Relaxed structures from a DFT study of Ru on Cu's site at the 1/2⟨110⟩ 60° dislocation in Cu (Fm-3m)

They can include metastable forms and reference structures, such as a clean host or a free molecule. Learned potentials proposed many of the starting structures, and made any amorphous part.

The defect in the dipole's cell (Cu629Ru), relaxed in PBEsol with the first 423 atoms held:
630
Lattice="38.3183 0 -0.6299 1.134 24.7042 0.6525 0 0 7.559" pbc="T T T"
Cu 37.302 9.267 -0.253
Cu 34.447 11.239 -0.177
Cu 25.798 4.902 -0.086
Cu 21.376 4.965 -0.121
Cu 16.905 5.121 -0.135
Cu 22.924 6.986 -0.073
Cu 27.272 6.958 -0.053
Cu 31.613 7.018 -0.056
Cu 18.603 7.118 -0.092
Cu 35.933 7.139 -0.117
Cu 33.022 9.123 -0.106
Cu 36.321 1.027 0.007
Cu 33.232 2.956 -0.027
Cu 37.722 3.107 0.033
Cu 30.205 4.933 -0.049
Cu 34.618 5.036 -0.019
Cu 24.434 9.028 -0.037
Cu 28.729 9.04 -0.048
Cu 20.152 9.137 -0.045
Cu 1.882 7.311 0.271
Cu 36.044 23.65 0.636
Cu 2.519 1.179 0.718
Cu 0.779 5.183 0.729
Cu 37.773 19.651 0.664
Cu 39.147 21.733 0.676
Cu 3.948 3.23 0.837
Cu 36.519 17.538 0.844
Cu 7.054 1.239 0.867
Cu 38.01 13.446 0.908
Cu 16.083 1.089 0.986
Cu 11.574 1.232 0.953
Cu 8.514 3.272 1.002
Cu 5.376 5.264 1.049
Cu 36.582 11.314 0.997
Cu 17.604 3.058 1.067
Cu 13.071 3.241 1.051
Cu 19.151 5.034 1.129
Cu 14.624 5.216 1.125
Cu 9.965 5.306 1.124
Cu 38.073 7.225 1.056
Cu 35.164 9.186 1.094
Cu 34.068 0.947 1.237
Cu 23.59 4.921 1.154
Cu 28.002 4.907 1.194
Cu 32.408 4.977 1.225
Cu 20.756 7.04 1.176
Cu 25.098 6.959 1.198
Cu 29.444 6.98 1.209
Cu 33.777 7.071 1.185
Cu 16.478 7.215 1.163
Cu 8.213 7.37 1.197
Cu 12.332 7.409 1.169
Cu 26.582 9.021 1.222
Cu 22.288 9.067 1.22
Cu 30.876 9.075 1.191
Cu 18.027 9.23 1.212
Cu 13.807 9.441 1.219
Cu 9.595 9.493 1.25
Cu 32.311 11.181 1.15
Cu 35.471 3.026 1.258
Cu 36.843 5.107 1.274
Cu 5.38 9.435 1.33
Cu 19.519 11.247 1.256
Cu 6.79 11.538 1.327
Cu 15.279 11.455 1.26
Cu 11.032 11.574 1.276
Cu 16.753 13.47 1.3
Cu 8.23 13.638 1.325
Cu 12.496 13.624 1.302
Cu 9.696 15.72 1.333
Cu 13.987 15.659 1.337
Cu 6.839 17.767 1.347
Cu 3.883 19.775 1.335
Cu 2.234 23.81 1.326
Cu 4.005 7.338 1.35
Cu 2.533 11.462 1.442
Cu 3.964 13.57 1.393
Cu 1.111 15.571 1.445
Cu 5.401 15.675 1.358
Cu 2.503 17.683 1.365
Cu 15.524 17.684 1.382
Cu 11.186 17.778 1.36
Cu 8.288 19.837 1.367
Cu 12.703 19.811 1.406
Cu 5.296 21.849 1.355
Cu 9.753 21.882 1.421
Cu 6.732 23.905 1.412
Cu 1.119 9.351 1.524
Cu 14.21 21.822 1.469
Cu 15.713 23.815 1.548
Cu 11.227 23.913 1.505
Cu 0.26 1.11 1.93
Cu 36.899 21.653 1.904
Cu 38.3 23.733 1.927
Cu 1.669 3.186 1.986
Cu 38.663 17.619 2.031
Cu 4.785 1.219 2.052
Cu 9.318 1.248 2.18
Cu 13.827 1.177 2.232
Cu 6.231 3.251 2.2
Cu 3.078 5.236 2.17
Cu 38.716 11.397 2.162
Cu 37.29 15.494 2.156
Cu 15.343 3.156 2.32
Cu 10.794 3.279 2.294
Cu 37.302 9.267 2.267
Cu 34.447 11.239 2.343
Cu 35.876 13.363 2.262
Cu 25.798 4.902 2.434
Cu 21.376 4.965 2.399
Cu 16.905 5.121 2.384
Cu 7.662 5.286 2.365
Cu 12.299 5.29 2.387
Cu 22.924 6.986 2.447
Cu 18.603 7.118 2.427
Cu 35.933 7.139 2.403
Cu 14.389 7.326 2.424
Cu 10.282 7.41 2.438
Cu 33.022 9.123 2.414
Cu 36.321 1.027 2.526
Cu 33.232 2.956 2.492
Cu 30.205 4.933 2.47
Cu 34.618 5.036 2.501
Cu 27.272 6.958 2.466
Cu 31.613 7.018 2.463
Cu 6.117 7.343 2.503
Cu 24.434 9.028 2.483
Cu 28.729 9.04 2.472
Cu 20.152 9.137 2.475
Cu 15.915 9.339 2.473
Cu 7.49 9.461 2.54
Cu 11.7 9.499 2.49
Cu 17.398 11.351 2.517
Cu 13.156 11.537 2.525
Cu 37.722 3.107 2.552
Cu 4.665 11.505 2.634
Cu 8.911 11.566 2.556
Cu 6.098 13.609 2.611
Cu 10.362 13.648 2.569
Cu 14.627 13.561 2.56
Cu 16.121 15.583 2.602
Cu 7.548 15.706 2.6
Cu 11.843 15.705 2.593
Cu 4.669 17.732 2.61
Cu 13.359 17.744 2.632
Cu 9.011 17.784 2.611
Cu 1.675 19.72 2.579
Cu 6.086 19.815 2.609
Cu 10.493 19.836 2.647
Cu 3.066 21.799 2.589
Cu 7.524 21.876 2.647
Cu 4.482 23.87 2.623
Cu 3.256 9.406 2.669
Cu 1.828 13.517 2.715
Cu 3.254 15.63 2.651
Cu 14.919 19.76 2.68
Cu 16.449 21.751 2.742
Cu 11.98 21.866 2.709
Cu 8.982 23.918 2.724
Cu 1.882 7.311 2.79
Cu 13.468 23.881 2.791
Cu 2.519 1.179 3.238
Cu 0.779 5.183 3.249
Cu 37.773 19.651 3.183
Cu 39.147 21.733 3.195
Cu 36.044 23.65 3.156
Cu 7.054 1.239 3.387
Cu 3.948 3.23 3.357
Cu 38.01 13.446 3.427
Cu 36.519 17.538 3.364
Cu 16.083 1.089 3.505
Cu 11.574 1.232 3.472
Cu 8.514 3.272 3.521
Cu 36.582 11.314 3.517
Cu 17.604 3.058 3.587
Cu 13.071 3.241 3.571
Cu 19.151 5.034 3.649
Cu 14.624 5.216 3.644
Cu 5.376 5.264 3.569
Cu 9.965 5.306 3.644
Cu 38.073 7.225 3.576
Cu 35.164 9.186 3.614
Cu 23.59 4.921 3.674
Cu 28.002 4.907 3.713
Cu 32.408 4.977 3.744
Cu 20.756 7.04 3.696
Cu 25.098 6.959 3.718
Cu 29.444 6.98 3.729
Cu 33.777 7.071 3.705
Cu 16.478 7.215 3.683
Cu 8.213 7.37 3.717
Cu 12.332 7.409 3.689
Cu 26.582 9.021 3.741
Cu 22.288 9.067 3.739
Cu 30.876 9.075 3.711
Cu 18.027 9.23 3.732
Cu 13.807 9.441 3.739
Cu 32.311 11.181 3.669
Cu 34.068 0.947 3.757
Cu 35.471 3.026 3.777
Cu 36.843 5.107 3.793
Cu 5.38 9.435 3.849
Cu 9.595 9.493 3.769
Cu 19.519 11.247 3.776
Cu 6.79 11.538 3.847
Cu 15.279 11.455 3.779
Cu 11.032 11.574 3.796
Cu 16.753 13.47 3.819
Cu 8.23 13.638 3.844
Cu 12.496 13.624 3.822
Cu 2.234 23.81 3.846
Cu 4.005 7.338 3.87
Cu 3.964 13.57 3.913
Cu 5.401 15.675 3.878
Cu 9.696 15.72 3.853
Cu 13.987 15.659 3.857
Cu 2.503 17.683 3.885
Cu 15.524 17.684 3.902
Cu 6.839 17.767 3.866
Cu 11.186 17.778 3.88
Cu 3.883 19.775 3.854
Cu 8.288 19.837 3.887
Cu 12.703 19.811 3.925
Cu 5.296 21.849 3.875
Cu 9.753 21.882 3.941
Cu 6.732 23.905 3.932
Cu 1.119 9.351 4.043
Cu 2.533 11.462 3.961
Cu 1.111 15.571 3.965
Cu 14.21 21.822 3.989
Cu 11.227 23.913 4.024
Cu 15.713 23.815 4.068
Cu 0.26 1.11 4.449
Cu 36.899 21.653 4.424
Cu 38.3 23.733 4.447
Cu 1.669 3.186 4.505
Cu 38.663 17.619 4.55
Cu 4.785 1.219 4.571
Cu 9.318 1.248 4.7
Cu 6.231 3.251 4.719
Cu 3.078 5.236 4.69
Cu 38.716 11.397 4.681
Cu 37.29 15.494 4.676
Cu 13.827 1.177 4.751
Cu 15.343 3.156 4.84
Cu 10.794 3.279 4.814
Cu 37.302 9.267 4.786
Cu 35.876 13.363 4.781
Cu 21.376 4.965 4.919
Cu 16.905 5.121 4.904
Cu 7.662 5.286 4.885
Cu 12.299 5.29 4.907
Cu 18.603 7.118 4.947
Cu 35.933 7.139 4.922
Cu 14.389 7.326 4.943
Cu 33.022 9.123 4.934
Cu 34.447 11.239 4.862
Cu 36.321 1.027 5.046
Cu 33.232 2.956 5.012
Cu 25.798 4.902 4.953
Cu 30.205 4.933 4.99
Cu 34.618 5.036 5.02
Cu 22.924 6.986 4.966
Cu 27.272 6.958 4.986
Cu 31.613 7.018 4.983
Cu 6.117 7.343 5.022
Cu 10.282 7.41 4.958
Cu 24.434 9.028 5.003
Cu 28.729 9.04 4.992
Cu 20.152 9.137 4.994
Cu 15.915 9.339 4.992
Cu 11.7 9.499 5.01
Cu 17.398 11.351 5.037
Cu 13.156 11.537 5.045
Cu 37.722 3.107 5.072
Cu 7.49 9.461 5.06
Cu 8.911 11.566 5.076
Cu 6.098 13.609 5.131
Cu 10.362 13.648 5.089
Cu 14.627 13.561 5.08
Cu 16.121 15.583 5.122
Cu 7.548 15.706 5.12
Cu 11.843 15.705 5.113
Cu 4.669 17.732 5.129
Cu 9.011 17.784 5.13
Cu 1.675 19.72 5.099
Cu 6.086 19.815 5.129
Cu 3.066 21.799 5.109
Cu 4.482 23.87 5.142
Cu 3.256 9.406 5.188
Cu 4.665 11.505 5.153
Cu 1.828 13.517 5.234
Cu 3.254 15.63 5.17
Cu 13.359 17.744 5.151
Cu 10.493 19.836 5.167
Cu 14.919 19.76 5.199
Cu 7.524 21.876 5.167
Cu 11.98 21.866 5.229
Cu 8.982 23.918 5.244
Cu 1.882 7.311 5.31
Cu 16.449 21.751 5.262
Cu 13.468 23.881 5.311
Cu 37.773 19.651 5.703
Cu 39.147 21.733 5.715
Cu 36.044 23.65 5.675
Cu 2.519 1.179 5.758
Cu 0.779 5.183 5.768
Cu 7.054 1.239 5.907
Cu 3.948 3.23 5.877
Cu 38.01 13.446 5.947
Cu 36.519 17.538 5.883
Cu 16.083 1.089 6.025
Cu 11.574 1.232 5.992
Cu 8.514 3.272 6.041
Cu 36.582 11.314 6.036
Cu 17.604 3.058 6.107
Cu 13.071 3.241 6.09
Cu 5.376 5.264 6.088
Cu 38.073 7.225 6.096
Cu 35.164 9.186 6.133
Cu 23.59 4.921 6.194
Cu 28.002 4.907 6.233
Cu 19.151 5.034 6.168
Cu 14.624 5.216 6.164
Cu 9.965 5.306 6.164
Cu 20.756 7.04 6.215
Cu 25.098 6.959 6.237
Cu 29.444 6.98 6.249
Cu 33.777 7.071 6.224
Cu 16.478 7.215 6.202
Cu 8.213 7.37 6.236
Cu 12.332 7.409 6.209
Cu 30.876 9.075 6.231
Cu 32.311 11.181 6.189
Cu 34.068 0.947 6.277
Cu 35.471 3.026 6.297
Cu 32.408 4.977 6.264
Cu 36.843 5.107 6.313
Cu 26.582 9.021 6.261
Cu 22.288 9.067 6.259
Cu 18.027 9.23 6.251
Cu 13.807 9.441 6.258
Cu 9.595 9.493 6.289
Cu 19.519 11.247 6.296
Cu 15.279 11.455 6.299
Cu 11.032 11.574 6.316
Cu 16.753 13.47 6.339
Cu 12.496 13.624 6.342
Cu 4.005 7.338 6.389
Cu 5.38 9.435 6.369
Cu 6.79 11.538 6.367
Cu 3.964 13.57 6.433
Cu 8.23 13.638 6.364
Cu 5.401 15.675 6.397
Cu 9.696 15.72 6.373
Cu 13.987 15.659 6.377
Cu 2.503 17.683 6.404
Cu 15.524 17.684 6.422
Cu 6.839 17.767 6.386
Cu 11.186 17.778 6.4
Cu 3.883 19.775 6.374
Cu 8.288 19.837 6.406
Cu 12.703 19.811 6.445
Cu 5.296 21.849 6.395
Cu 2.234 23.81 6.365
Cu 2.533 11.462 6.481
Cu 1.111 15.571 6.484
Cu 14.21 21.822 6.509
Cu 9.753 21.882 6.461
Cu 6.732 23.905 6.452
Cu 11.227 23.913 6.544
Cu 1.119 9.351 6.563
Cu 15.713 23.815 6.588
Cu 36.899 21.653 6.944
Cu 0.26 1.11 6.969
Cu 1.669 3.186 7.025
Cu 38.3 23.733 6.966
Cu 4.785 1.219 7.091
Cu 38.663 17.619 7.07
Cu 9.318 1.248 7.22
Cu 6.231 3.251 7.239
Cu 3.078 5.236 7.209
Cu 38.716 11.397 7.201
Cu 37.29 15.494 7.196
Cu 13.827 1.177 7.271
Cu 10.794 3.279 7.334
Cu 35.876 13.363 7.301
Cu 15.343 3.156 7.359
Cu 7.662 5.286 7.405
Cu 12.299 5.29 7.426
Cu 6.117 7.343 7.542
Cu 14.389 7.326 7.463
Cu 10.282 7.41 7.478
Cu 15.915 9.339 7.512
Cu 11.7 9.499 7.53
Cu 7.49 9.461 7.58
Cu 17.398 11.351 7.556
Cu 13.156 11.537 7.565
Cu 8.911 11.566 7.595
Cu 10.362 13.648 7.61
Cu 14.627 13.561 7.599
Cu 16.121 15.583 7.641
Cu 7.548 15.706 7.64
Cu 11.843 15.705 7.633
Cu 4.669 17.732 7.649
Cu 1.675 19.72 7.619
Cu 6.086 19.815 7.648
Cu 3.066 21.799 7.628
Cu 3.256 9.406 7.708
Cu 4.665 11.505 7.673
Cu 6.098 13.609 7.651
Cu 3.254 15.63 7.69
Cu 13.359 17.744 7.671
Cu 9.011 17.784 7.651
Cu 10.493 19.836 7.686
Cu 14.919 19.76 7.72
Cu 7.524 21.876 7.688
Cu 11.98 21.866 7.75
Cu 4.482 23.87 7.662
Cu 1.828 13.517 7.754
Cu 16.449 21.751 7.781
Cu 8.982 23.918 7.763
Cu 13.468 23.881 7.83
Cu 18.337 0.994 -0.264
Cu 27.32 0.824 -0.155
Cu 22.831 0.852 -0.232
Cu 19.85 2.972 -0.185
Cu 31.819 0.883 -0.055
Cu 24.317 2.87 -0.147
Cu 28.772 2.868 -0.082
Cu 30.177 11.138 -0.063
Cu 31.609 13.245 -0.091
Cu 25.911 11.087 -0.015
Cu 21.644 11.161 -0.005
Cu 23.113 13.188 0.028
Cu 27.363 13.168 -0.005
Cu 28.782 15.281 0.007
Cu 30.154 17.399 0.034
Cu 24.568 15.224 0.063
Cu 25.99 17.278 0.129
Cu 21.879 17.394 0.129
Cu 23.999 19.452 0.176
Cu 28.65 19.462 0.197
Cu 25.505 21.473 0.266
Cu 22.472 23.552 0.323
Cu 33.242 19.515 0.44
Cu 30.081 21.497 0.382
Cu 26.986 23.498 0.388
Cu 31.522 23.53 0.528
Cu 34.637 21.572 0.592
Cu 20.587 0.91 1.007
Cu 35.156 15.408 1.004
Cu 25.073 0.823 1.06
Cu 22.085 2.91 1.088
Cu 26.545 2.857 1.144
Cu 33.742 13.292 1.095
Cu 29.565 0.838 1.159
Cu 30.999 2.899 1.208
Cu 28.045 11.103 1.226
Cu 29.483 13.207 1.222
Cu 30.892 15.312 1.212
Cu 32.265 17.406 1.168
Cu 23.776 11.105 1.253
Cu 25.239 13.154 1.278
Cu 20.993 13.266 1.295
Cu 26.679 15.224 1.306
Cu 22.463 15.285 1.334
Cu 18.245 15.486 1.345
Cu 23.934 17.324 1.382
Cu 28.058 17.377 1.354
Cu 19.796 17.501 1.394
Cu 26.321 19.422 1.447
Cu 21.676 19.508 1.428
Cu 17.146 19.686 1.429
Cu 30.929 19.483 1.532
Cu 23.222 21.495 1.506
Cu 18.697 21.66 1.489
Cu 27.783 21.463 1.566
Cu 24.724 23.505 1.607
Cu 20.216 23.632 1.571
Cu 29.244 23.498 1.708
Cu 32.359 21.517 1.754
Cu 35.531 19.576 1.857
Cu 33.784 23.576 1.853
Cu 34.391 17.448 2.241
Cu 22.827 0.86 2.284
Cu 18.337 0.994 2.256
Cu 19.852 2.97 2.335
Cu 27.317 0.82 2.364
Cu 24.317 2.869 2.372
Cu 28.772 2.868 2.438
Cu 31.609 13.244 2.428
Cu 33.02 15.345 2.382
Cu 31.817 0.881 2.464
Cu 25.912 11.085 2.504
Cu 30.177 11.137 2.457
Cu 21.645 11.163 2.515
Cu 23.115 13.193 2.548
Cu 27.365 13.163 2.516
Cu 28.78 15.287 2.527
Cu 18.874 13.366 2.559
Cu 24.57 15.234 2.581
Cu 20.357 15.38 2.602
Cu 25.985 17.309 2.631
Cu 21.882 17.399 2.65
Cu 30.154 17.402 2.556
Cu 17.673 17.6 2.65
Cu 23.985 19.443 2.685
Cu 28.637 19.456 2.72
Cu 19.393 19.597 2.691
Cu 25.497 21.456 2.782
Cu 20.952 21.567 2.756
Cu 22.468 23.556 2.843
Cu 17.962 23.727 2.821
Cu 30.066 21.488 2.901
Cu 26.98 23.484 2.907
Cu 33.24 19.515 2.957
Cu 31.517 23.525 3.047
Cu 34.638 21.572 3.111
Cu 20.586 0.909 3.529
Cu 35.155 15.408 3.523
Cu 25.073 0.824 3.577
Cu 22.086 2.908 3.61
Cu 33.742 13.293 3.614
Cu 29.566 0.838 3.678
Cu 26.544 2.857 3.663
Cu 31 2.9 3.727
Cu 28.046 11.102 3.748
Cu 29.484 13.208 3.739
Cu 30.894 15.311 3.731
Cu 32.268 17.403 3.686
Cu 23.776 11.106 3.772
Cu 25.239 13.155 3.794
Cu 20.993 13.266 3.815
Cu 26.678 15.231 3.818
Cu 22.464 15.286 3.855
Cu 18.245 15.486 3.864
Cu 23.935 17.326 3.905
Cu 28.059 17.373 3.869
Cu 19.796 17.501 3.911
Cu 26.318 19.416 3.928
Cu 17.146 19.686 3.949
Cu 21.677 19.508 3.951
Cu 23.219 21.498 4.021
Cu 18.697 21.66 4.011
Cu 30.936 19.48 4.052
Cu 27.776 21.455 4.089
Cu 24.719 23.516 4.118
Cu 20.216 23.632 4.092
Cu 29.242 23.496 4.228
Cu 32.36 21.515 4.271
Cu 35.528 19.576 4.375
Cu 33.785 23.576 4.372
Cu 22.83 0.854 4.806
Cu 18.337 0.994 4.776
Cu 34.391 17.447 4.761
Cu 27.318 0.823 4.884
Cu 24.317 2.87 4.891
Cu 19.85 2.972 4.854
Cu 31.609 13.245 4.949
Cu 33.02 15.344 4.902
Cu 31.819 0.882 4.983
Cu 28.772 2.868 4.957
Cu 25.912 11.087 5.023
Cu 30.177 11.139 4.976
Cu 21.644 11.161 5.035
Cu 27.363 13.169 5.034
Cu 28.782 15.28 5.047
Cu 23.114 13.189 5.068
Cu 18.873 13.364 5.078
Cu 24.568 15.226 5.1
Cu 20.356 15.378 5.122
Cu 25.99 17.287 5.139
Cu 30.157 17.396 5.075
Cu 21.88 17.394 5.171
Cu 17.675 17.601 5.168
Cu 24 19.456 5.197
Cu 28.66 19.456 5.24
Cu 19.394 19.597 5.213
Cu 25.492 21.489 5.29
Cu 20.958 21.565 5.277
Cu 17.962 23.727 5.341
Cu 30.082 21.494 5.42
Cu 26.982 23.497 5.424
Cu 22.471 23.552 5.364
Cu 33.244 19.515 5.478
Cu 34.638 21.573 5.63
Cu 31.522 23.528 5.566
Cu 20.586 0.91 6.047
Cu 35.156 15.408 6.043
Cu 25.073 0.828 6.099
Cu 22.087 2.906 6.129
Cu 33.742 13.292 6.134
Cu 29.574 0.846 6.198
Cu 26.545 2.858 6.183
Cu 31.003 2.904 6.247
Cu 32.269 17.403 6.207
Cu 23.777 11.105 6.291
Cu 28.045 11.103 6.266
Cu 25.24 13.155 6.315
Cu 29.483 13.205 6.26
Cu 20.993 13.268 6.335
Cu 26.677 15.232 6.34
Cu 30.892 15.312 6.252
Cu 22.468 15.291 6.374
Cu 18.245 15.486 6.384
Cu 23.946 17.344 6.423
Cu 28.055 17.367 6.39
Cu 19.795 17.5 6.432
Ru 26.334 19.421 6.464
Cu 21.685 19.506 6.469
Cu 17.144 19.686 6.468
Cu 23.226 21.494 6.544
Cu 18.696 21.661 6.529
Cu 30.945 19.482 6.575
Cu 27.808 21.494 6.608
Cu 24.724 23.512 6.645
Cu 20.216 23.633 6.611
Cu 29.258 23.513 6.748
Cu 32.364 21.518 6.792
Cu 35.529 19.576 6.896
Cu 33.786 23.577 6.893
Cu 34.391 17.448 7.281
Cu 33.02 15.345 7.422
Cu 18.873 13.364 7.598
Cu 20.356 15.378 7.641
Cu 17.675 17.601 7.69
Cu 19.394 19.597 7.729
Cu 20.958 21.565 7.794
Cu 17.962 23.727 7.861
